Relaxed surfaces of In3AlF6 (Immm)

Miller indices refer to the conventional cell with roughly a = 5.7 Å, b = 7.2 Å, c = 9.1 Å. A slab's termination, or an adsorbate's site, needn't be the most stable one. Unless it was free, the lattice is the bulk crystal's, which may come from another functional.

A (101) slab (6 Al, 36 F and 18 In atoms), relaxed in r2SCAN with the first 22 atoms held:
60
Lattice="6.3724 0 0 -1.6608 11.842 0 0 0 28.4938" pbc="T T F"
In 2.414 1.638 11.888
In 4.77 7.559 11.888
In 5.453 3.699 12.878
In 1.436 9.62 12.878
F 4.352 0.118 13.102
F 1.718 4 13.102
F 0.336 6.039 13.102
F 4.074 9.921 13.102
F 0.521 0.354 13.302
F 2.877 6.275 13.302
Al 1.613 5.417 14.247
Al 3.969 11.338 14.247
F 0.349 4.56 15.191
F 2.705 10.481 15.191
F 5.525 0.913 15.392
F 2.891 4.796 15.392
F 1.508 6.834 15.392
F -1.126 10.717 15.392
In 1.79 1.214 15.615
In 4.146 7.135 15.615
In 4.829 3.276 16.606
In 0.812 9.197 16.606
In 3.868 11.622 7.526
In -0.326 8.013 7.734
In 3.252 3.007 7.866
F 5.325 4.224 8.204
F 1.735 8.948 8.192
F -0.353 10.308 8.528
F 6.083 1.782 8.597
F 2.006 11.4 9.003
F 1.335 3.718 9.299
Al -0.408 3.297 9.566
Al 1.122 9.949 9.554
F 4.215 2.915 9.976
F 0.165 8.416 10.057
F -0.464 4.772 10.712
F 2.448 9.443 10.694
In 1.758 5.717 10.855
F 0.416 10.843 10.977
In 4.245 11.507 10.954
F 0.069 2.37 11.087
F 3.157 8.465 17.407
In 3.693 11.169 17.54
F 1.149 11.833 17.517
In 1.468 5.117 17.638
F 0.779 1.391 17.8
F 3.69 6.062 17.782
F 3.062 2.419 18.437
F -0.989 7.92 18.517
Al 2.104 0.886 18.939
Al 3.634 7.538 18.928
F 1.891 7.116 19.195
F -0.441 11.276 19.49
F 3.516 9.053 19.897
F 3.579 0.527 19.965
F 1.491 1.886 20.301
F 4.273 6.611 20.289
In -0.025 7.828 20.628
In 3.552 2.821 20.76
In 4.07 11.054 20.967

A (101) slab (3 Al, 18 F and 9 In atoms), relaxed in r2SCAN with the first 10 atoms held:
30
Lattice="6.3724 0 0 -2.3558 5.921 0 0 0 27.5034" pbc="T T F"
In 3.958 1.638 11.888
In 0.919 3.699 12.878
F 2.02 0.118 13.102
F 4.654 4 13.102
F 5.851 0.354 13.302
Al -1.613 5.417 14.247
F -0.349 4.56 15.191
F 0.848 0.913 15.392
F 3.482 4.796 15.392
In 4.582 1.214 15.615
In 6.196 0.119 7.479
F -0.64 4.757 8.187
F 0.582 2.408 8.291
F 1.994 4.49 8.291
In 3.023 2.272 8.516
Al 0.535 3.96 9.273
F 1.808 3.096 10.313
F -0.788 3.36 10.351
F 0.604 5.411 10.351
In -1.821 5.558 11.083
In 1.681 3.183 16.503
F -0.814 2.048 17.547
F 1.813 5.92 17.547
F 3.083 2.232 18.289
In -0.991 4.995 18.403
Al 4.592 1.208 18.845
F 5.981 0.265 19.407
F 3.406 0.478 19.997
F 4.832 2.58 19.997
In 2.565 2.583 20.665

A (011) slab (6 Al, 36 F and 18 In atoms), relaxed in r2SCAN with the first 22 atoms held:
60
Lattice="5.5471 0 0 0 11.4743 0 0 0 31.1206" pbc="T T F"
In 2.774 1.276 12.764
In 0 7.013 12.764
In 0 3.31 14.386
F 2.774 3.378 14.44
In 2.774 9.047 14.386
F 0 9.115 14.44
F 1.427 5.55 14.598
F 4.12 5.55 14.598
F 1.347 11.287 14.598
F 4.2 11.287 14.598
Al 2.774 4.782 15.56
Al 0 10.519 15.56
F 1.427 4.014 16.523
F 4.12 4.014 16.523
F 1.347 9.752 16.523
F 4.2 9.752 16.523
F 0 0.449 16.68
In 2.774 0.517 16.734
F 2.774 6.186 16.68
In 0 6.254 16.734
In 0 2.552 18.357
In 2.774 8.289 18.357
In 0 0.621 7.362
In 2.774 2.315 8.266
F 1.427 10.554 8.293
F 4.12 10.554 8.293
F 2.774 8.527 9.049
In 0 8.355 9.092
F 1.346 3.891 9.26
F 4.201 3.891 9.26
Al 2.774 10.231 9.498
F 0 1.744 9.713
F 2.774 0.515 9.952
Al 0 3.434 10.393
F 1.449 9.894 10.725
F 4.098 9.894 10.725
F 0 5.132 11.033
In 2.774 5.061 11.116
In 0 0.009 11.629
F 1.314 3.058 11.589
F 4.233 3.058 11.589
F 1.314 6.507 19.531
F 4.233 6.507 19.531
In 0 9.555 19.492
In 2.774 4.504 20.004
F 0 4.433 20.087
F 1.449 11.145 20.396
F 4.098 11.145 20.396
Al 0 6.13 20.727
F 2.774 9.049 21.168
F 0 7.821 21.408
Al 2.774 10.807 21.622
F 1.346 5.674 21.861
F 4.201 5.674 21.861
In 0 1.21 22.029
F 2.774 1.038 22.071
F 1.427 10.485 22.828
F 4.12 10.485 22.828
In 2.774 7.25 22.854
In 0 8.944 23.759

A (013) slab (4 Al, 24 F and 12 In atoms), relaxed in r2SCAN with the first 15 atoms held:
40
Lattice="5.5471 0 0 2.7736 11.6318 0 0 0 26.0916" pbc="T T F"
F 1.427 4.437 11.191
F 4.12 4.437 11.191
Al 2.774 3.301 11.666
F 1.427 2.164 12.141
F 4.12 2.164 12.141
In 2.774 7.605 12.688
F 5.547 7.639 12.768
In 0 0 13.046
F 2.774 3.993 13.323
In 5.547 4.027 13.404
F 4.2 9.467 13.95
F 6.894 9.467 13.95
Al 5.547 8.331 14.425
F 4.2 7.195 14.9
F 6.894 7.195 14.9
In 2.774 1.584 7.583
F 2.774 9.321 7.599
In 5.547 9.066 7.688
F 4.117 11.457 8.095
F 6.977 11.457 8.095
Al 2.774 10.493 8.898
F 4.101 9.564 9.765
F 6.993 9.564 9.765
In 5.547 2.397 9.865
F 2.774 2.538 10.014
F 5.547 0.079 10.239
In 5.547 6.306 10.532
In 5.547 10.79 11.262
F 5.547 1.539 14.934
In 2.774 0.074 15.032
F 5.547 9.152 16.015
In 2.774 4.521 16.07
In 2.774 8.511 16.462
F 1.342 2.812 16.699
F 4.205 2.812 16.699
F 1.314 0.285 16.785
F 4.233 0.285 16.785
Al 5.547 1.585 16.753
F 5.547 1.605 18.51
In 2.774 1.344 18.674

A (112) slab (4 Al, 24 F and 12 In atoms), relaxed in r2SCAN with the first 16 atoms held:
40
Lattice="6.3724 0 0 -1.6023 8.9104 0 0 0 26.3468" pbc="T T F"
In 3.039 2.273 11.355
F 5.676 2.647 11.384
In 0 0 11.606
Al -0.801 4.455 11.606
F -0.906 6.264 11.827
In 1.731 6.637 11.857
F 4.307 4.228 12.861
F 0.476 4.534 12.907
F 0.336 8.263 13.44
F 2.877 8.57 13.486
In -0.919 6.161 14.49
F 1.718 6.534 14.519
In 2.414 3.887 14.741
Al 1.613 8.343 14.741
F 3.11 1.241 14.962
In 5.748 1.614 14.992
F 2.998 0.087 7.139
In -0.695 7.902 7.482
F 5.381 0.488 8.323
In 5.56 2.952 8.47
In 2.33 4.991 8.664
Al 3.648 0.132 8.785
F 2.377 7.277 8.802
F 3.446 1.972 8.908
F 0.311 8.775 9.334
F 4.282 4.422 10.282
F 0.464 4.675 10.308
F 4.086 0.238 10.553
F 4.7 3.649 15.794
F 0.348 8.123 16.039
F 2.902 8.376 16.065
F 0.501 4.023 17.013
F 5.341 1.916 17.438
F 4.808 5.521 17.545
Al 5.139 3.756 17.561
In 4.854 7.807 17.683
In 3.227 0.935 17.876
F 3.406 3.4 18.024
In 1.507 4.896 18.865
F -0.584 3.8 19.207
